Relaxed structures from a DFT study of (3-aminopropyl)triethoxysilane adsorbed on TiN(111), with a full layer of O in the places of the next N

They can include metastable forms and reference structures, such as a clean host or a free molecule. Learned potentials proposed many of the starting structures, and made any amorphous part.

A slab (C9H23N58O41SiTi76), relaxed in r2SCAN+rVV10 with the first 76 atoms held:
208
Lattice="13.0203 0 0 -6.5102 11.2759 0 0 0 33" pbc="T T F"
O 1.713 0.198 5
O 6.853 0.791 5
O 11.992 1.385 5
O 4.112 1.978 5
O 9.251 2.572 5
O 1.371 3.165 5
O 6.51 3.759 5
O -1.371 4.352 5
O 3.769 4.946 5
O 8.909 5.539 5
O 1.028 6.133 5
O 6.168 6.726 5
O -1.713 7.319 5
O 3.426 7.913 5
O -4.454 8.506 5
O 0.685 9.1 5
O 5.825 9.693 5
O -2.056 10.287 5
O 3.084 10.88 5
Ti 3.426 0.396 5.95
Ti 8.566 0.989 5.95
Ti 0.685 1.583 5.95
Ti 5.825 2.176 5.95
Ti 10.964 2.769 5.95
Ti 3.084 3.363 5.95
Ti 8.223 3.957 5.95
Ti 0.343 4.55 5.95
Ti 5.482 5.143 5.95
Ti -2.398 5.737 5.95
Ti 2.741 6.33 5.95
Ti 7.881 6.924 5.95
Ti 0 7.517 5.95
Ti 5.14 8.111 5.95
Ti -2.741 8.704 5.95
Ti 2.398 9.298 5.95
Ti -5.482 9.891 5.95
Ti -0.343 10.485 5.95
Ti 4.797 11.078 5.95
N 0 0 7.17
N 5.14 0.594 7.17
N 10.279 1.187 7.17
N 2.398 1.78 7.17
N 7.538 2.374 7.17
N -0.343 2.967 7.17
N 4.797 3.561 7.17
N 9.937 4.154 7.17
N 2.056 4.748 7.17
N 7.195 5.341 7.17
N -0.685 5.935 7.17
N 4.454 6.528 7.17
N -3.426 7.122 7.17
N 1.713 7.715 7.17
N 6.853 8.309 7.17
N -1.028 8.902 7.17
N 4.112 9.495 7.17
N -3.769 10.089 7.17
N 1.371 10.682 7.17
Ti 1.713 0.198 8.389
Ti 6.853 0.791 8.389
Ti 11.992 1.385 8.389
Ti 4.112 1.978 8.389
Ti 9.251 2.572 8.389
Ti 1.371 3.165 8.389
Ti 6.51 3.759 8.389
Ti -1.371 4.352 8.389
Ti 3.769 4.946 8.389
Ti 8.909 5.539 8.389
Ti 1.028 6.133 8.389
Ti 6.168 6.726 8.389
Ti -1.713 7.319 8.389
Ti 3.426 7.913 8.389
Ti -4.454 8.506 8.389
Ti 0.685 9.1 8.389
Ti 5.825 9.693 8.389
Ti -2.056 10.287 8.389
Ti 3.084 10.88 8.389
N 3.437 0.382 9.598
N 8.574 0.989 9.61
N 0.681 1.59 9.613
N 5.819 2.182 9.61
N 10.974 2.776 9.609
N 3.074 3.367 9.611
N 8.207 3.953 9.596
N 0.343 4.549 9.61
N 5.481 5.144 9.606
N -2.389 5.736 9.612
N 2.737 6.322 9.614
N 7.886 6.922 9.61
N 0.002 7.506 9.61
N 5.136 8.106 9.61
N -2.74 8.702 9.607
N 2.405 9.312 9.597
N -5.483 9.896 9.611
N -0.345 10.477 9.61
N 4.799 11.078 9.606
Ti -0.003 0.014 10.829
Ti 5.149 0.594 10.813
Ti 10.304 1.205 10.817
Ti 2.423 1.745 10.785
Ti 7.536 2.365 10.809
Ti 4.768 3.571 10.819
Ti 9.897 4.151 10.786
Ti 7.188 5.339 10.813
Ti 4.444 6.515 10.829
Ti -3.412 7.117 10.827
Ti 1.73 7.751 10.786
Ti 6.853 8.308 10.793
Ti -1.022 8.873 10.816
Ti 4.116 9.503 10.817
Ti -3.763 10.081 10.819
Ti 1.366 10.687 10.813
Ti -0.327 3.006 10.876
Ti 2.015 4.741 10.874
Ti -0.658 5.901 10.875
N 9.243 2.578 12.047
N 1.4 3.126 12.023
N -1.416 4.346 12.023
N 8.905 5.528 12.049
N 1.049 6.173 12.024
N 1.726 0.197 12.053
N 6.852 0.789 12.056
N 11.99 1.377 12.054
N 4.108 1.964 12.052
N 6.502 3.759 12.054
N 3.778 4.944 12.055
N 6.166 6.726 12.058
N -1.716 7.324 12.054
N 3.421 7.923 12.053
N -4.454 8.503 12.057
N 0.697 9.101 12.053
N 5.828 9.692 12.059
N -2.053 10.279 12.059
N 3.089 10.883 12.057
Ti 0.699 1.604 13.21
Ti 10.976 2.796 13.212
Ti 3.059 3.356 13.214
Ti -2.381 5.705 13.211
Ti 2.713 6.326 13.21
Ti 0.023 7.495 13.213
Ti 3.403 0.42 13.337
Ti 8.574 0.981 13.28
Ti 5.829 2.178 13.288
Ti 8.261 3.962 13.319
Ti 5.456 5.134 13.343
Ti 7.888 6.924 13.285
Ti 5.144 8.104 13.298
Ti -2.718 8.678 13.336
Ti 2.389 9.261 13.337
Ti -5.487 9.889 13.294
Ti -0.346 10.476 13.292
Ti 4.809 11.107 13.335
O 5.138 0.591 14.229
O 10.274 1.182 14.228
O 2.395 1.782 14.248
O 7.538 2.374 14.219
O 4.806 3.555 14.224
O 9.934 4.152 14.244
O 7.193 5.331 14.229
O 4.465 6.529 14.222
O -3.431 7.121 14.223
O 1.713 7.71 14.246
O 6.854 8.306 14.23
O -1.029 8.904 14.227
O 4.111 9.501 14.227
O -3.761 10.084 14.228
O 1.375 10.68 14.227
O 6.511 11.269 14.226
O -0.363 2.927 14.37
O 2.108 4.75 14.379
O -0.707 5.968 14.376
Ti 0.351 4.548 14.736
H 6.895 0.874 16.413
H 9.139 1.988 16.391
H 9.256 5.534 16.368
H 1.008 2.492 16.503
H -1.724 6.965 16.547
H 7.847 3.139 16.744
N 0.344 4.475 16.814
C 8.372 2.257 17.125
H -0.667 4.517 17.064
H 11.811 1.716 17.167
H 0.775 5.29 17.242
H -3.122 7.777 17.231
C 7.413 1.113 17.343
C 0.984 3.218 17.321
C -3.237 5.64 17.317
O -2.341 4.511 17.437
C -2.45 6.927 17.361
H 2.02 3.456 17.564
H 7.946 0.221 17.677
H 6.671 1.379 18.097
H 9.051 5.6 18.13
C -1.163 2.102 18.193
H -1.933 7.034 18.317
O 8.988 2.604 18.38
C 0.262 2.603 18.51
Si 10.455 3.284 18.509
H 11.638 1.241 18.833
H 0.882 1.761 18.831
H 0.251 3.311 19.346
O 10.548 3.904 20.014
H 8.685 3.573 20.846
H 9.85 1.383 20.858
C 9.741 3.52 21.127
C 10.085 2.13 21.619
H 11.146 2.061 21.866
H 9.923 4.261 21.908
H 9.507 1.89 22.514

A slab (C9H23N58O41SiTi76), relaxed in r2SCAN+rVV10 with the first 76 atoms held:
208
Lattice="13.0203 0 0 -6.5102 11.2759 0 0 0 33" pbc="T T F"
O 1.713 0.198 5
O 6.853 0.791 5
O 11.992 1.385 5
O 4.112 1.978 5
O 9.251 2.572 5
O 1.371 3.165 5
O 6.51 3.759 5
O -1.371 4.352 5
O 3.769 4.946 5
O 8.909 5.539 5
O 1.028 6.133 5
O 6.168 6.726 5
O -1.713 7.319 5
O 3.426 7.913 5
O -4.454 8.506 5
O 0.685 9.1 5
O 5.825 9.693 5
O -2.056 10.287 5
O 3.084 10.88 5
Ti 3.426 0.396 5.95
Ti 8.566 0.989 5.95
Ti 0.685 1.583 5.95
Ti 5.825 2.176 5.95
Ti 10.964 2.769 5.95
Ti 3.084 3.363 5.95
Ti 8.223 3.957 5.95
Ti 0.343 4.55 5.95
Ti 5.482 5.143 5.95
Ti -2.398 5.737 5.95
Ti 2.741 6.33 5.95
Ti 7.881 6.924 5.95
Ti 0 7.517 5.95
Ti 5.14 8.111 5.95
Ti -2.741 8.704 5.95
Ti 2.398 9.298 5.95
Ti -5.482 9.891 5.95
Ti -0.343 10.485 5.95
Ti 4.797 11.078 5.95
N 0 0 7.17
N 5.14 0.594 7.17
N 10.279 1.187 7.17
N 2.398 1.78 7.17
N 7.538 2.374 7.17
N -0.343 2.967 7.17
N 4.797 3.561 7.17
N 9.937 4.154 7.17
N 2.056 4.748 7.17
N 7.195 5.341 7.17
N -0.685 5.935 7.17
N 4.454 6.528 7.17
N -3.426 7.122 7.17
N 1.713 7.715 7.17
N 6.853 8.309 7.17
N -1.028 8.902 7.17
N 4.112 9.495 7.17
N -3.769 10.089 7.17
N 1.371 10.682 7.17
Ti 1.713 0.198 8.389
Ti 6.853 0.791 8.389
Ti 11.992 1.385 8.389
Ti 4.112 1.978 8.389
Ti 9.251 2.572 8.389
Ti 1.371 3.165 8.389
Ti 6.51 3.759 8.389
Ti -1.371 4.352 8.389
Ti 3.769 4.946 8.389
Ti 8.909 5.539 8.389
Ti 1.028 6.133 8.389
Ti 6.168 6.726 8.389
Ti -1.713 7.319 8.389
Ti 3.426 7.913 8.389
Ti -4.454 8.506 8.389
Ti 0.685 9.1 8.389
Ti 5.825 9.693 8.389
Ti -2.056 10.287 8.389
Ti 3.084 10.88 8.389
N 3.418 0.399 9.61
N 8.547 0.986 9.597
N 0.685 1.582 9.606
N 5.823 2.177 9.608
N 10.973 2.769 9.61
N 3.08 3.355 9.612
N 8.228 3.955 9.612
N 0.344 4.54 9.609
N 5.478 5.139 9.612
N -2.398 5.734 9.607
N 2.749 6.348 9.598
N 7.879 6.928 9.613
N -0.001 7.51 9.612
N 5.141 8.111 9.607
N -2.728 8.688 9.598
N 2.406 9.299 9.612
N -5.486 9.897 9.611
N -0.348 10.49 9.614
N 4.805 11.084 9.608
Ti 5.107 0.605 10.826
Ti 10.236 1.185 10.78
Ti 7.528 2.371 10.82
Ti 4.782 3.548 10.836
Ti 9.951 4.149 10.831
Ti 2.073 4.787 10.779
Ti 7.194 5.34 10.798
Ti -0.677 5.904 10.819
Ti 4.46 6.538 10.817
Ti -3.418 7.111 10.818
Ti 1.709 7.723 10.819
Ti 6.849 8.326 10.833
Ti -1.018 8.9 10.816
Ti 4.138 9.516 10.822
Ti -3.742 10.05 10.777
Ti 1.366 10.675 10.816
Ti 0.016 0.041 10.871
Ti 2.355 1.773 10.871
Ti -0.314 2.931 10.874
N 1.752 0.145 12
N 11.936 1.379 12.004
N 1.393 3.217 12.006
N 6.843 0.79 12.063
N 4.113 1.974 12.057
N 9.249 2.56 12.053
N 6.506 3.759 12.063
N -1.37 4.353 12.054
N 3.762 4.952 12.054
N 8.908 5.537 12.06
N 1.037 6.131 12.054
N 6.169 6.725 12.063
N -1.708 7.312 12.06
N 3.432 7.919 12.062
N -4.442 8.508 12.055
N 0.685 9.101 12.066
N 5.827 9.69 12.053
N -2.062 10.275 12.057
N 3.078 10.888 12.054
Ti 3.384 0.399 13.219
Ti 10.988 2.735 13.209
Ti 3.038 3.339 13.206
Ti 0.366 4.52 13.21
Ti -5.473 9.932 13.213
Ti 4.831 11.113 13.2
Ti 8.607 0.997 13.327
Ti 5.796 2.169 13.338
Ti 8.231 3.956 13.285
Ti 5.482 5.131 13.299
Ti -2.376 5.712 13.329
Ti 2.735 6.292 13.322
Ti 7.874 6.922 13.297
Ti -0.004 7.51 13.299
Ti 5.15 8.138 13.331
Ti -2.768 8.735 13.34
Ti 2.412 9.291 13.301
Ti -0.337 10.491 13.3
O 5.131 0.591 14.232
O 7.532 2.367 14.232
O 4.788 3.559 14.233
O 9.943 4.152 14.224
O 2.052 4.741 14.245
O 7.196 5.339 14.236
O -0.684 5.927 14.232
O 4.453 6.533 14.233
O -3.417 7.117 14.229
O 1.718 7.711 14.23
O 6.858 8.311 14.225
O -1.035 8.898 14.231
O 4.115 9.503 14.233
O -3.776 10.093 14.247
O 1.375 10.687 14.234
O 0.023 0.025 14.336
O 10.288 1.188 14.25
O 2.362 1.765 14.355
O -0.33 2.943 14.37
Ti 0.669 1.593 15.021
H 10.928 0.064 16.165
H 2.65 4.026 16.237
H 6.323 9.682 16.32
H 3.957 1.882 16.368
H -1.196 4.137 16.385
H 9.334 4.158 16.735
O -0.409 1.048 16.813
O 1.381 2.522 16.827
H 9.984 2.531 16.853
C 11.589 0.013 17.027
C 2.562 3.351 17.086
C 5.718 9.938 17.189
C 3.783 2.487 17.257
C 9.983 3.514 17.33
H 4.927 9.189 17.267
H 4.655 3.131 17.393
C -1.649 4.103 17.378
H -1.66 5.116 17.781
H 11.03 0.305 17.919
Si 0.19 2.128 17.93
H 2.341 3.945 17.978
H 3.697 1.829 18.124
H 6.32 9.894 18.097
O -0.808 3.333 18.28
H 9.568 3.429 18.337
H 1.003 0.371 19.381
C 0.853 1.446 19.512
H 1.854 1.874 19.642
H 11.074 1.538 19.913
H 4.29 10.534 20.436
N 5.216 10.935 20.524
C 11.646 1.104 20.739
C 0.016 1.721 20.769
H -0.09 2.798 20.916
H 5.647 10.487 21.325
H 0.554 1.336 21.643
H 11.119 1.384 21.663

A slab (C9H23N58O41SiTi76), relaxed in r2SCAN+rVV10 with the first 76 atoms held:
208
Lattice="13.0203 0 0 -6.5102 11.2759 0 0 0 33" pbc="T T F"
O 1.713 0.198 5
O 6.853 0.791 5
O 11.992 1.385 5
O 4.112 1.978 5
O 9.251 2.572 5
O 1.371 3.165 5
O 6.51 3.759 5
O -1.371 4.352 5
O 3.769 4.946 5
O 8.909 5.539 5
O 1.028 6.133 5
O 6.168 6.726 5
O -1.713 7.319 5
O 3.426 7.913 5
O -4.454 8.506 5
O 0.685 9.1 5
O 5.825 9.693 5
O -2.056 10.287 5
O 3.084 10.88 5
Ti 3.426 0.396 5.95
Ti 8.566 0.989 5.95
Ti 0.685 1.583 5.95
Ti 5.825 2.176 5.95
Ti 10.964 2.769 5.95
Ti 3.084 3.363 5.95
Ti 8.223 3.957 5.95
Ti 0.343 4.55 5.95
Ti 5.482 5.143 5.95
Ti -2.398 5.737 5.95
Ti 2.741 6.33 5.95
Ti 7.881 6.924 5.95
Ti 0 7.517 5.95
Ti 5.14 8.111 5.95
Ti -2.741 8.704 5.95
Ti 2.398 9.298 5.95
Ti -5.482 9.891 5.95
Ti -0.343 10.485 5.95
Ti 4.797 11.078 5.95
N 0 0 7.17
N 5.14 0.594 7.17
N 10.279 1.187 7.17
N 2.398 1.78 7.17
N 7.538 2.374 7.17
N -0.343 2.967 7.17
N 4.797 3.561 7.17
N 9.937 4.154 7.17
N 2.056 4.748 7.17
N 7.195 5.341 7.17
N -0.685 5.935 7.17
N 4.454 6.528 7.17
N -3.426 7.122 7.17
N 1.713 7.715 7.17
N 6.853 8.309 7.17
N -1.028 8.902 7.17
N 4.112 9.495 7.17
N -3.769 10.089 7.17
N 1.371 10.682 7.17
Ti 1.713 0.198 8.389
Ti 6.853 0.791 8.389
Ti 11.992 1.385 8.389
Ti 4.112 1.978 8.389
Ti 9.251 2.572 8.389
Ti 1.371 3.165 8.389
Ti 6.51 3.759 8.389
Ti -1.371 4.352 8.389
Ti 3.769 4.946 8.389
Ti 8.909 5.539 8.389
Ti 1.028 6.133 8.389
Ti 6.168 6.726 8.389
Ti -1.713 7.319 8.389
Ti 3.426 7.913 8.389
Ti -4.454 8.506 8.389
Ti 0.685 9.1 8.389
Ti 5.825 9.693 8.389
Ti -2.056 10.287 8.389
Ti 3.084 10.88 8.389
N 3.417 0.398 9.611
N 8.55 0.985 9.598
N 0.685 1.581 9.61
N 5.823 2.176 9.607
N 10.972 2.768 9.611
N 3.079 3.354 9.613
N 8.228 3.954 9.61
N 0.344 4.538 9.608
N 5.479 5.138 9.61
N -2.398 5.734 9.606
N 2.748 6.346 9.597
N 7.879 6.929 9.611
N -0.002 7.511 9.61
N 5.141 8.112 9.606
N -2.73 8.691 9.597
N 2.407 9.3 9.611
N -5.486 9.898 9.613
N -0.347 10.49 9.612
N 4.806 11.084 9.611
Ti 5.111 0.604 10.82
Ti 10.24 1.183 10.786
Ti 7.53 2.37 10.815
Ti 4.783 3.548 10.83
Ti 9.948 4.15 10.827
Ti 2.072 4.783 10.783
Ti 7.197 5.34 10.793
Ti -0.677 5.907 10.813
Ti 4.46 6.535 10.815
Ti -3.42 7.114 10.816
Ti 1.708 7.722 10.813
Ti 6.848 8.325 10.829
Ti -1.02 8.902 10.814
Ti 4.136 9.512 10.821
Ti -3.745 10.053 10.786
Ti 1.369 10.674 10.815
Ti 0.016 0.038 10.876
Ti 2.358 1.772 10.874
Ti -0.318 2.932 10.873
N 1.742 0.157 12.023
N 11.947 1.379 12.023
N 1.391 3.206 12.02
N -1.373 4.356 12.048
N 3.765 4.953 12.05
N 1.038 6.135 12.048
N 6.845 0.791 12.059
N 4.119 1.976 12.056
N 9.246 2.559 12.052
N 6.508 3.759 12.058
N 8.907 5.535 12.055
N 6.168 6.725 12.057
N -1.711 7.314 12.055
N 3.431 7.918 12.058
N -4.441 8.507 12.052
N 0.687 9.1 12.061
N 5.824 9.685 12.055
N -2.059 10.274 12.054
N 3.075 10.887 12.054
Ti 3.4 0.39 13.216
Ti 10.981 2.741 13.211
Ti 3.052 3.358 13.211
Ti 0.363 4.528 13.207
Ti -5.469 9.912 13.214
Ti 4.811 11.104 13.209
Ti 8.606 0.996 13.335
Ti 5.797 2.167 13.343
Ti 8.233 3.959 13.29
Ti 5.485 5.136 13.301
Ti -2.377 5.712 13.315
Ti 2.734 6.295 13.317
Ti 7.878 6.921 13.282
Ti -0.004 7.512 13.288
Ti 5.154 8.138 13.34
Ti -2.765 8.728 13.342
Ti 2.407 9.289 13.301
Ti -0.338 10.488 13.295
O 5.146 0.589 14.225
O 10.285 1.187 14.248
O 7.532 2.368 14.226
O 4.803 3.564 14.223
O 9.934 4.156 14.221
O 2.052 4.742 14.235
O 7.194 5.338 14.227
O -0.685 5.937 14.224
O 4.453 6.532 14.227
O -3.417 7.117 14.228
O 1.716 7.706 14.231
O 6.854 8.297 14.224
O -1.033 8.897 14.228
O 4.107 9.489 14.228
O -3.771 10.089 14.247
O 1.373 10.684 14.228
O 2.438 1.784 14.387
O -0.367 3.007 14.37
O 6.499 11.236 14.378
Ti 0.683 1.586 14.748
H 0.723 5.68 16.201
H -2.061 5.398 16.45
H 8.591 6.153 16.557
H 11.702 0.6 16.698
H 8.689 4.399 16.734
H 2.976 4.687 16.711
N 0.519 1.626 16.837
H 11.586 2.356 16.795
H 2.996 6.443 16.828
C 12.095 1.482 17.207
H 0.845 2.548 17.172
C 8.941 5.349 17.207
C 1.082 5.572 17.224
H 1.079 0.904 17.286
C 2.588 5.535 17.278
C -2.59 5.457 17.407
O 0.545 4.331 17.749
H 0.693 6.403 17.819
H -2.326 6.413 17.877
O -2.15 4.372 18.245
H 8.417 5.414 18.163
H 2.939 5.467 18.309
C 11.854 1.383 18.707
H 10.769 1.403 18.836
Si -0.653 4.228 18.863
H 12.192 0.405 19.066
C -0.53 2.502 19.549
H 0.536 2.305 19.711
H -1.237 7.92 19.745
O -0.348 5.401 19.955
H -2.331 5.781 20.44
H -0.977 2.488 20.547
C -1.322 6.035 20.784
C -1.109 7.531 20.756
H -0.101 7.778 21.093
H -1.826 8.03 21.411
H -1.208 5.649 21.802

A slab (C9H23N58O41SiTi76), relaxed in r2SCAN+rVV10 with the first 76 atoms held:
208
Lattice="13.0203 0 0 -6.5102 11.2759 0 0 0 33" pbc="T T F"
O 1.713 0.198 5
O 6.853 0.791 5
O 11.992 1.385 5
O 4.112 1.978 5
O 9.251 2.572 5
O 1.371 3.165 5
O 6.51 3.759 5
O -1.371 4.352 5
O 3.769 4.946 5
O 8.909 5.539 5
O 1.028 6.133 5
O 6.168 6.726 5
O -1.713 7.319 5
O 3.426 7.913 5
O -4.454 8.506 5
O 0.685 9.1 5
O 5.825 9.693 5
O -2.056 10.287 5
O 3.084 10.88 5
Ti 3.426 0.396 5.95
Ti 8.566 0.989 5.95
Ti 0.685 1.583 5.95
Ti 5.825 2.176 5.95
Ti 10.964 2.769 5.95
Ti 3.084 3.363 5.95
Ti 8.223 3.957 5.95
Ti 0.343 4.55 5.95
Ti 5.482 5.143 5.95
Ti -2.398 5.737 5.95
Ti 2.741 6.33 5.95
Ti 7.881 6.924 5.95
Ti 0 7.517 5.95
Ti 5.14 8.111 5.95
Ti -2.741 8.704 5.95
Ti 2.398 9.298 5.95
Ti -5.482 9.891 5.95
Ti -0.343 10.485 5.95
Ti 4.797 11.078 5.95
N 0 0 7.17
N 5.14 0.594 7.17
N 10.279 1.187 7.17
N 2.398 1.78 7.17
N 7.538 2.374 7.17
N -0.343 2.967 7.17
N 4.797 3.561 7.17
N 9.937 4.154 7.17
N 2.056 4.748 7.17
N 7.195 5.341 7.17
N -0.685 5.935 7.17
N 4.454 6.528 7.17
N -3.426 7.122 7.17
N 1.713 7.715 7.17
N 6.853 8.309 7.17
N -1.028 8.902 7.17
N 4.112 9.495 7.17
N -3.769 10.089 7.17
N 1.371 10.682 7.17
Ti 1.713 0.198 8.389
Ti 6.853 0.791 8.389
Ti 11.992 1.385 8.389
Ti 4.112 1.978 8.389
Ti 9.251 2.572 8.389
Ti 1.371 3.165 8.389
Ti 6.51 3.759 8.389
Ti -1.371 4.352 8.389
Ti 3.769 4.946 8.389
Ti 8.909 5.539 8.389
Ti 1.028 6.133 8.389
Ti 6.168 6.726 8.389
Ti -1.713 7.319 8.389
Ti 3.426 7.913 8.389
Ti -4.454 8.506 8.389
Ti 0.685 9.1 8.389
Ti 5.825 9.693 8.389
Ti -2.056 10.287 8.389
Ti 3.084 10.88 8.389
N 3.417 0.398 9.61
N 8.547 0.986 9.598
N 0.685 1.582 9.606
N 5.823 2.177 9.608
N 10.972 2.77 9.61
N 3.08 3.355 9.611
N 8.228 3.955 9.612
N 0.344 4.54 9.608
N 5.479 5.139 9.612
N -2.398 5.734 9.607
N 2.749 6.349 9.597
N 7.879 6.928 9.613
N -0.001 7.51 9.611
N 5.141 8.112 9.607
N -2.729 8.688 9.598
N 2.406 9.299 9.612
N -5.486 9.897 9.612
N -0.348 10.49 9.613
N 4.805 11.084 9.609
Ti 5.108 0.604 10.825
Ti 10.236 1.185 10.779
Ti 7.528 2.372 10.819
Ti 4.781 3.548 10.834
Ti 9.951 4.149 10.832
Ti 2.074 4.787 10.778
Ti 7.195 5.34 10.8
Ti -0.677 5.904 10.818
Ti 4.46 6.538 10.818
Ti -3.419 7.111 10.818
Ti 1.709 7.723 10.818
Ti 6.848 8.326 10.835
Ti -1.019 8.9 10.816
Ti 4.138 9.516 10.823
Ti -3.743 10.049 10.778
Ti 1.366 10.675 10.816
Ti 0.016 0.04 10.872
Ti 2.355 1.773 10.87
Ti -0.315 2.932 10.873
N 1.751 0.145 12.001
N 11.936 1.378 12.004
N 1.394 3.217 12.003
N 6.843 0.79 12.062
N 4.113 1.974 12.055
N 9.249 2.561 12.054
N 6.507 3.759 12.063
N -1.37 4.352 12.053
N 3.762 4.952 12.054
N 8.907 5.536 12.062
N 1.038 6.132 12.053
N 6.169 6.726 12.064
N -1.709 7.312 12.059
N 3.432 7.92 12.062
N -4.442 8.508 12.056
N 0.686 9.101 12.065
N 5.827 9.69 12.055
N -2.061 10.275 12.056
N 3.078 10.888 12.054
Ti 3.384 0.399 13.217
Ti 10.991 2.735 13.207
Ti 3.038 3.34 13.204
Ti 0.366 4.519 13.207
Ti -5.473 9.931 13.217
Ti 4.831 11.112 13.203
Ti 8.606 0.996 13.325
Ti 5.796 2.17 13.336
Ti 8.234 3.956 13.296
Ti 5.482 5.132 13.298
Ti -2.377 5.712 13.322
Ti 2.734 6.292 13.323
Ti 7.876 6.922 13.298
Ti -0.005 7.51 13.297
Ti 5.151 8.137 13.334
Ti -2.768 8.734 13.34
Ti 2.412 9.291 13.302
Ti -0.338 10.491 13.299
O 5.131 0.591 14.231
O 10.287 1.19 14.245
O 7.53 2.366 14.23
O 4.788 3.559 14.232
O 9.942 4.15 14.229
O 2.05 4.74 14.247
O 7.194 5.339 14.235
O -0.683 5.929 14.232
O 4.452 6.533 14.233
O -3.416 7.118 14.232
O 1.717 7.711 14.231
O 6.857 8.312 14.228
O -1.034 8.897 14.232
O 4.114 9.503 14.233
O -3.774 10.094 14.248
O 1.374 10.687 14.233
O 0.022 0.022 14.349
O 2.366 1.765 14.346
O -0.32 2.94 14.36
Ti 0.673 1.592 15.018
H 10.842 0.222 16.18
H 2.763 3.924 16.202
H 4.008 1.748 16.377
H -1.778 3.871 16.413
H 6.173 9.774 16.378
H -0.265 4.784 16.51
O -0.463 1.157 16.809
O 1.453 2.465 16.823
H -2.212 6.261 16.888
C 11.497 0.166 17.045
C 2.655 3.269 17.063
C -1.13 4.441 17.083
C 5.575 10.071 17.239
C 3.85 2.374 17.254
H 4.757 9.354 17.331
H 4.739 2.994 17.381
C -1.87 5.602 17.688
H 10.951 0.496 17.931
Si 0.201 2.224 17.902
H 2.451 3.886 17.944
H 3.739 1.736 18.133
O -0.663 3.557 18.145
H 6.175 10.022 18.148
H -2.74 5.259 18.249
H -1.222 6.174 18.354
H 0.749 0.452 19.458
C 0.721 1.542 19.535
H 1.759 1.86 19.687
H 10.959 1.957 19.804
H 3.901 11.026 20.438
N 11.373 0.053 20.535
C 11.445 1.508 20.677
C -0.127 1.971 20.741
H -0.119 3.06 20.833
H 5.222 10.88 21.371
H 10.915 1.892 21.56
H 0.33 1.574 21.655

The free adsorbate (C9H23NO3Si), relaxed in r2SCAN+rVV10:
37
C9H23NO3Si
N 2.832 1.376 -0.467
C 3.391 0.04 -0.639
C 2.608 -1.117 -0.017
C 1.208 -1.339 -0.612
Si -0.129 -0.115 -0.201
O 0.056 0.619 1.247
C -0.632 0.284 2.452
C -0.073 -0.973 3.082
O -0.147 1.02 -1.382
C -1.009 2.162 -1.314
C -0.239 3.386 -0.87
O -1.593 -0.853 -0.101
C -2.174 -1.56 -1.193
C -3.542 -2.056 -0.789
H 1.979 1.475 -1.003
H 2.579 1.529 0.503
H 3.504 -0.136 -1.713
H 4.403 0.035 -0.219
H 3.199 -2.032 -0.138
H 2.524 -0.945 1.062
H 0.829 -2.307 -0.263
H 1.281 -1.427 -1.703
H -0.509 1.137 3.123
H -1.698 0.164 2.243
H 0.993 -0.861 3.288
H -0.213 -1.83 2.421
H -0.584 -1.186 4.023
H -1.845 1.962 -0.633
H -1.425 2.306 -2.315
H 0.592 3.582 -1.548
H 0.16 3.24 0.134
H -0.891 4.261 -0.861
H -2.245 -0.898 -2.065
H -1.53 -2.403 -1.473
H -3.467 -2.721 0.072
H -4.007 -2.603 -1.61
H -4.186 -1.218 -0.521
